Relaxed point defects in VHg2Al5Rb8Te16 (P-42m)

Each is one defect in a periodic cell, named by the atoms that it adds and removes. Nearby atoms may have rearranged, and its site needn't be the most stable one. Unless it was free, the lattice is the bulk crystal's, which may come from another functional.

One interstitial Cu atom (Al10CuHg4Rb16Te32V2, net moment 1 μB), relaxed in r2SCAN+rVV10 with the lattice free:
65
Lattice="-8.771 -8.765 -0.0049 -8.8184 8.8123 0.0008 -0.0745 26.3611 -14.1502" pbc="T T T"
V -8.815 17.623 -14.143
Al -13.265 21.984 -14.097
V -8.797 26.437 -14.06
Te -7.362 19.076 -12.68
Te -1.493 24.935 -12.667
Te -10.302 24.962 -12.623
Te -7.316 27.912 -12.578
Te -11.834 20.607 -12.359
Te -3.037 20.594 -12.394
Te -14.641 23.413 -12.357
Te -5.835 23.39 -12.391
Rb -8.82 13.195 -10.591
Rb -13.239 17.609 -10.589
Hg -8.81 17.623 -10.63
Rb -4.382 17.59 -10.587
Al -13.229 22.017 -10.571
Rb -8.845 22.048 -10.589
Al -4.45 21.978 -10.615
Hg -8.802 26.437 -10.629
Te -11.808 14.623 -8.881
Te -5.863 20.568 -8.882
Te -5.822 11.793 -8.846
Te -3.004 14.612 -8.83
Te -10.284 10.283 -8.734
Te -16.153 16.146 -8.729
Te -7.341 16.153 -8.735
Te -10.279 19.087 -8.732
Al -8.806 8.814 -7.088
Rb -4.47 8.85 -7.118
Rb -13.233 8.85 -7.077
Rb -8.764 13.141 -7.119
Rb -17.592 13.203 -7.077
Al -13.225 13.21 -7.133
Al -4.417 13.199 -7.076
Al -8.819 17.608 -7.053
Te -10.446 15.976 -5.674
Te -5.819 5.818 -5.369
Te -10.281 7.342 -5.42
Te -7.346 10.278 -5.387
Te -11.803 11.804 -5.366
Te -16.171 10.275 -5.278
Te -3.008 11.784 -5.314
Te -5.83 14.611 -5.317
Al -4.42 4.387 -3.668
Hg -9.356 -0.403 -3.556
Al -13.187 4.438 -3.582
Rb -8.824 4.524 -3.595
Rb -13.098 8.797 -3.595
Rb -4.462 8.801 -3.598
Rb -8.817 13.191 -3.598
Hg -8.831 8.801 -3.511
Cu -7.58 1.199 -2.621
Te -5.814 2.997 -1.852
Te -14.586 3.045 -1.803
Te -3.077 5.734 -1.802
Te -11.785 5.834 -1.798
Te -7.288 -1.29 -1.6
Te -10.127 1.525 -1.569
Te -1.42 1.48 -1.463
Te -7.338 7.387 -1.462
Rb -8.737 -4.284 -0.036
Rb -4.379 0.014 -0.011
Rb -13.116 0.07 -0.031
Al -13.185 4.441 -0.023
Rb -8.784 4.426 -0.005
